Relaxed surfaces of Mg8Ga8F48NO2Rb3K4H2 (P1)

Miller indices refer to the conventional cell with roughly a = 10.3 Å, b = 10.3 Å, c = 10.2 Å, alpha = 90.0°, beta = 90.0°, gamma = 90.4°. A slab's termination, or an adsorbate's site, needn't be the most stable one. Unless it was free, the lattice is the bulk crystal's, which may come from another functional.

A (1-11) slab (96 F, 16 Ga, 4 H, 8 K, 16 Mg, 2 N, 4 O and 6 Rb atoms), relaxed in r2SCAN with the first 52 atoms held:
152
Lattice="14.4441 0 0 -7.1831 12.5482 0 0 0 27.7992" pbc="T T F"
Ga -2.572 5.742 12.013
Mg 8.232 5.659 12.011
Mg -0.838 2.578 12.072
Mg 6.445 2.57 12.117
Mg 0.988 5.748 12.106
Ga 4.63 5.715 12.065
Mg -4.44 8.806 12.081
Ga 2.822 8.868 12.082
Ga -6.222 11.993 12.066
Mg -2.561 12.017 12.073
Ga 1.008 11.988 12.071
Mg 4.653 12.079 12.105
F 2.869 5.215 12.444
F 10.126 5.2 12.422
F -2.983 7.537 12.413
F 4.219 7.594 12.371
F 8.532 7.584 12.381
F -0.72 11.352 12.406
F 6.482 11.39 12.422
F 0.579 1.226 12.462
F 7.811 1.196 12.504
F 4.95 1.322 12.478
F 12.099 1.408 12.493
F 1.488 7.651 12.503
F 7.828 5.389 13.885
F -2.123 5.497 13.893
F 5.054 5.547 13.859
F 2.893 9.362 13.914
F 1.452 11.645 13.909
F -5.719 11.747 13.94
F 6.34 3.017 13.99
F -0.769 3.16 13.96
F 0.566 5.526 14.027
F -4.373 9.401 13.965
F 4.165 11.713 13.959
F -3.019 11.763 14.02
Rb 10.076 2.743 14.414
H 9.228 5.907 14.593
H 10.731 6.261 14.595
K 3.94 2.057 14.803
Rb -0.651 8.629 14.795
K 7.671 8.13 14.867
Ga -0.756 4.65 15.042
Ga -4.368 10.939 15.015
Ga 2.868 10.968 15.026
Mg 6.451 4.636 15.051
O 9.91 6.409 15.079
Rb 3.293 6.491 16.026
F 1.537 10.136 16.022
O 13.311 0.609 16.116
F -2.118 3.852 16.072
F 2.813 12.526 16.066
F 10.073 6.775 7.54
F 5.604 0.336 7.714
F 6.014 11.735 7.852
F 1.55 7.642 7.999
F 0.578 1.486 8.118
F 2.984 5.216 8.083
F 4.33 7.661 8.32
H 1.896 2.279 8.405
H 2.828 3.576 8.396
F 8.022 1.44 8.482
K 4.012 10.326 8.53
Rb -4.308 12.296 8.464
Rb 5.772 4.552 8.738
O 2.729 2.678 8.773
K 0.159 4.174 8.976
Ga 2.809 6.848 8.998
Mg 13.677 0.475 9.12
Ga 6.559 0.629 9.189
Ga 10.001 6.82 9.261
F 8.606 5.956 9.969
F -4.444 8.418 10.045
F -1.05 2.142 10.129
F -3.031 6.003 10.052
F 6.15 2.129 10.161
F 1.508 6.056 10.186
F 0.554 12.088 10.195
F -6.592 12.18 10.229
F -2.001 12.238 10.16
F 4.961 12.339 10.196
Rb 10.224 2.248 10.285
F 4.13 6.017 10.276
F 2.785 8.425 10.26
O -0.867 9.205 10.403
K 6.406 8.898 11.172
K 2.792 2.615 11.444
F 7.889 3.801 11.541
F 6.379 6.251 11.549
N -1.117 9.227 11.457
F 0.537 3.911 11.607
F 5.059 3.949 11.62
F -2.217 4.002 11.57
F -0.865 6.34 11.603
F -2.926 10.073 11.612
F -4.428 12.473 11.62
F 1.433 10.145 11.718
F 4.153 10.128 11.658
F -5.767 10.183 11.69
F 2.733 12.484 11.665
F -5.743 10.173 16.047
F 4.941 4.064 16.07
F -0.907 6.213 16.071
F -3.065 9.986 16.077
F 4.276 10.358 16.092
F -4.424 12.511 16.087
F 7.88 3.566 16.184
F 0.567 3.917 16.189
F 6.789 6.12 16.274
F 5.269 8.197 16.745
N 13.296 0.619 17.195
F -0.746 10.247 17.256
F 4.181 1.843 17.422
F 1.53 1.757 17.477
F 2.752 4.174 17.654
F 6.464 10.522 17.679
F 11.394 1.603 17.803
F -2.177 8.017 17.759
Mg 11.922 3.533 17.924
Mg 4.619 3.738 17.911
F 9.994 3.905 17.855
K 10 6.678 17.864
F 0.521 7.965 17.86
Ga 4.751 9.701 17.862
Mg 1.094 9.778 17.867
Mg 8.346 10.012 17.94
F -2.871 11.762 17.922
Mg 9.99 0.216 18.002
Ga 2.897 0.544 18.025
Ga 8.137 3.514 17.986
Mg -0.824 6.603 17.98
Mg 6.272 6.984 17.975
F 7.855 8.131 17.951
Ga -2.472 9.89 17.965
Ga 1.036 3.537 18.14
F 2.973 9.142 18.091
F -0.758 2.814 18.195
F 8.689 1.764 18.385
F 0.457 5.284 18.447
F 5.055 5.566 18.391
F -4.266 9.448 18.4
F -5.619 11.825 18.39
F 6.402 3.016 18.491
F -2.228 5.341 18.501
F 4.183 11.434 18.475
F 1.412 11.556 18.567
F 7.908 5.171 18.691
F 5.426 8.547 19.155
K 6.096 0.197 19.468
F -1.771 10.071 19.625
F 3.456 0.889 19.693
F 1.461 3.121 19.802

A (1-10) slab (96 F, 16 Ga, 4 H, 8 K, 16 Mg, 2 N, 4 O and 6 Rb atoms), relaxed in r2SCAN with the first 53 atoms held:
152
Lattice="10.172 0 0 -0.0379 14.4976 0 0 0 29.2669" pbc="T T F"
Rb 8.994 14.335 11.796
Rb 9.016 7.378 12.263
K 1.786 3.533 12.743
F 3.755 1.403 13.131
F 6.411 2.291 13.115
F 6.315 4.962 13.123
F 3.761 5.822 13.056
F 3.778 8.557 13.128
F 6.375 12.164 13.123
F 6.444 9.448 13.16
K 2.299 10.883 13.189
F 3.764 13.156 13.153
Ga 2.574 0.006 13.544
Ga 7.638 3.588 13.543
Ga 2.526 7.238 13.564
Ga 7.607 10.872 13.573
F 8.921 2.271 13.906
F 8.813 4.978 13.923
F 1.24 5.903 13.851
F 1.248 8.558 13.919
F 1.305 1.328 14.012
F 8.903 9.599 13.98
F 8.836 12.247 13.955
F 1.265 13.197 14.023
F 0.737 3.662 15.244
F 6.99 3.582 15.341
F 3.207 7.174 15.285
F 9.369 7.268 15.3
F 0.745 10.876 15.345
F 9.412 0.007 15.401
O 6.883 0.058 15.435
Mg 0.029 1.866 15.388
Mg 10.116 5.477 15.355
Mg -0.004 9.045 15.442
F 6.97 10.882 15.404
Mg -0.018 12.643 15.392
F 3.176 14.466 15.392
Rb 6.093 7.246 15.879
N 7.607 0.051 16.24
K 3.112 10.752 16.508
K 3.015 3.627 16.67
F 1.325 1.32 16.778
F 8.854 2.23 16.763
F 8.84 4.922 16.78
F 1.211 5.916 16.752
F 1.346 8.714 16.779
F 8.874 9.547 16.847
F 8.783 12.292 16.786
F 1.335 13.095 16.816
Ga 7.598 3.575 17.17
Mg 2.549 7.261 17.224
Ga 7.636 10.873 17.201
Ga 2.525 14.488 17.184
F 9.79 0.107 7.611
F 0.229 3.734 7.62
F 9.667 7.304 7.815
F 0.5 10.91 7.823
F 3.24 6.771 8.149
F 2.182 13.311 8.135
Mg 0.086 1.872 8.218
F 6.845 3.451 8.196
F 8.015 9.834 8.188
Mg 10.11 5.506 8.322
Mg 0.293 12.841 8.297
Mg 9.968 9.175 8.383
O 6.066 7.316 8.593
K 4.055 3.538 8.937
Rb 6.213 14.364 8.855
F 1.755 1.591 8.972
F 1.499 8.572 9.175
K 3.196 10.843 9.16
F 8.76 12.178 9.199
F 8.638 5.073 9.415
N 6.839 7.343 9.358
F 8.943 2.261 9.526
F 1.259 5.821 9.614
Ga 2.621 7.176 9.81
Ga 7.577 3.565 9.871
Ga 7.792 10.687 9.88
F 6.297 11.797 9.896
Mg 2.474 14.446 9.87
F 0.601 13.648 10
F 4.038 1.226 10.144
F 3.961 8.444 10.214
F 9.329 9.48 10.191
F 6.226 4.903 10.328
F 3.829 13.082 10.279
F 6.46 2.183 10.405
F 3.78 5.738 10.44
F 6.621 9.246 10.382
H 0.372 10.645 10.822
H 0.843 12.127 10.776
O 1.156 11.212 10.883
F 1.971 7.308 11.628
F 4.433 10.772 11.625
F 5.928 14.347 11.582
F 4.398 3.589 11.684
F 8.236 3.718 11.658
F 5.775 7.081 11.706
F 8.193 11.095 11.681
Mg 5.062 12.611 11.742
F 1.971 0.17 11.773
Mg 5.133 1.63 11.778
Ga 5.065 5.344 11.795
Mg 5.134 8.984 11.779
F 6.353 2.23 17.528
F 3.913 5.892 17.506
F 3.903 8.613 17.626
F 6.389 9.594 17.628
F 3.854 13.149 17.58
F 3.768 1.288 17.728
F 6.412 4.896 17.659
F 6.37 12.261 17.659
H 0.951 4.96 18.142
O 0.962 4.163 18.713
H 0.028 3.911 18.788
F 8.392 3.425 18.94
F 4.441 10.996 18.944
F 4.355 3.63 19.048
Mg 5.08 5.502 19.048
F 1.732 7.133 19.044
F 5.929 7.276 18.952
F 8.355 10.94 19.001
Ga 5.084 12.731 19.031
F 1.809 14.366 18.976
F 5.773 14.454 19.002
Mg 5.152 1.863 19.099
Mg 5.113 9.036 19.102
Rb 9.006 7.731 19.627
F 6.571 2.362 20.344
F 3.73 6.057 20.33
F 3.779 13.229 20.303
F 6.317 12.304 20.43
F 3.832 8.651 20.539
F 6.399 9.72 20.452
F 3.9 1.316 20.603
F 6.264 4.954 20.576
Ga 2.516 0.124 20.692
Rb 8.807 0.511 20.653
Ga 7.717 3.878 20.678
F 8.903 5.251 20.677
Ga 2.47 7.43 20.713
Ga 7.673 11.007 20.735
F 1.319 1.451 21.044
F 1.255 8.764 21.049
K 2.341 3.91 21.057
F 8.682 12.366 21.402
F 8.715 9.81 21.588
F 1.742 13.468 21.843
F 8.503 2.915 21.953
F 1.875 6.364 22.023
K 0.83 11.044 21.974

A (-111) slab (96 F, 16 Ga, 4 H, 8 K, 16 Mg, 2 N, 4 O and 6 Rb atoms), relaxed in r2SCAN with the first 62 atoms held:
152
Lattice="14.4582 0 0 7.2284 12.5663 0 0 0 28.402" pbc="T T F"
F 1.43 0.804 12.003
F 8.706 0.805 12.025
F 4.1 0.882 12.002
F 2.788 3.16 12.016
F 5.014 7.202 12.007
F 6.417 9.508 12.003
Rb 16.832 9.909 12.015
F 11.413 0.758 12.097
F 10.106 3.154 12.088
F 12.341 7.076 12.097
F 7.728 7.194 12.053
F 15.083 7.193 12.116
F 13.715 9.469 12.07
Rb 6.373 3.51 12.393
Ga 2.793 1.634 13.133
Ga 10.101 1.622 13.114
Ga 6.406 7.916 13.122
Ga 13.655 7.909 13.1
K 16.444 5.241 13.331
Rb 9.974 5.789 13.294
K 12.18 11.266 13.278
H 7.574 0.309 13.466
N 19.557 11.404 13.871
O 6.817 0.201 14.054
F 4.161 2.452 14.128
F 6.377 6.366 14.129
F 5.097 8.797 14.13
O 20.468 11.939 14.103
F 2.801 0.08 14.164
F 10.096 0.064 14.174
F 8.75 2.395 14.157
F 11.448 2.407 14.248
F 1.471 2.481 14.159
F 13.752 6.326 14.23
F 7.777 8.718 14.196
F 12.334 8.666 14.185
F 15.037 8.682 14.24
H 6.735 1.049 14.531
F 18.732 10.874 15.603
F 6.478 2.227 15.66
F 13.625 2.172 15.719
F 12.351 4.521 15.661
F 4.968 4.587 15.722
F 7.951 4.64 15.672
F 15.078 4.629 15.7
F 9.996 8.341 15.712
F 17.223 8.373 15.692
F 8.704 10.732 15.706
F 11.48 10.803 15.714
F 15.914 10.76 15.699
Mg 6.427 5.812 16.024
Mg 15.494 2.599 16.088
Mg 4.624 2.709 16.058
Ga 11.896 2.67 16.087
Mg 8.293 2.769 16.059
Ga 13.676 5.818 16.072
Mg 11.844 8.939 16.089
Mg 19.12 8.947 16.062
Ga 8.258 8.98 16.055
Ga 15.503 8.986 16.088
Mg 10.05 12.127 16.092
Mg 17.253 12.165 16.076
N 4.226 4.759 7.321
O 5.114 4.254 7.735
F 2.763 4.199 8.18
F 4.092 6.68 8.384
F 6.791 0.472 8.82
F 2.509 0.002 9.452
K 10.106 10.01 9.525
F 4.207 2.344 9.628
F 12.302 8.727 9.628
F 7.662 8.83 9.59
F 9.833 0.084 9.698
F 11.382 2.401 9.652
F 15.799 2.372 9.727
F 6.368 6.448 9.73
F 13.676 6.356 9.65
F 15.082 8.748 9.725
F 8.585 2.385 9.77
F 19.477 8.763 9.774
F 13.674 0.977 10.047
Mg 2.878 3.689 10.098
K 13.625 3.806 10.059
Ga 4.564 6.823 10.138
F 9.989 7.431 10.052
F 19.545 11.284 10.112
Ga 1.025 0.644 10.244
Ga 8.052 0.63 10.18
Mg 11.64 0.594 10.201
Mg 4.934 0.71 10.193
Mg 9.985 3.649 10.231
F 11.326 5.067 10.154
Mg 8.158 6.86 10.229
Mg 11.909 6.919 10.192
Mg 15.448 6.923 10.218
Ga 6.338 9.94 10.242
Mg 13.683 9.971 10.189
F 7.679 11.297 10.246
F 12.251 11.34 10.227
F 8.667 5.039 10.446
F 15.927 5.053 10.46
F 4.262 5.035 10.586
F 17.311 7.426 10.598
F 14.98 11.367 10.572
F 6.512 1.218 11.122
F 11.5 0.882 16.408
F 10.184 3.297 16.379
F 12.308 7.04 16.352
F 15.022 7.132 16.424
F 5.087 7.159 16.433
F 7.82 7.227 16.437
F 13.722 9.484 16.403
F 6.536 9.579 16.419
F 4.216 0.82 16.465
F 8.696 0.91 16.523
F 2.814 3.21 16.509
F 1.396 0.777 16.574
K 13.699 12.144 16.829
K 17.7 5.691 17.539
F 18.735 9.485 17.844
F 5.224 2.846 17.89
F 12.215 2.983 17.944
F 13.614 5.206 17.857
F 6.397 5.319 17.94
F 15.998 9.211 17.866
F 17.358 11.631 17.943
F 7.922 3.117 18.026
F 15.224 3.213 18.021
F 8.715 9.171 17.988
F 11.459 9.154 18.051
F 10.102 11.623 18.14
Rb 9.339 5.499 18.214
Rb 20.395 12.114 18.316
H 6.145 9.148 18.809
Ga 10.09 9.978 18.854
Ga 13.693 3.532 18.979
Ga 6.368 3.749 19.112
Ga 17.369 9.999 19.132
Rb 3.095 1.969 19.239
K 8.719 0.82 19.576
F 13.834 1.865 19.689
O 6.399 9.315 19.726
F 4.723 4.42 19.812
F 17.631 8.328 19.859
F 15.988 10.812 19.992
F 6.488 2.167 20.056
H 20.074 9.81 20.056
F 18.724 10.843 20.108
F 7.447 4.793 20.193
F 13.369 4.513 20.382
K 5.43 6.825 20.414
F 10.039 9.947 20.571
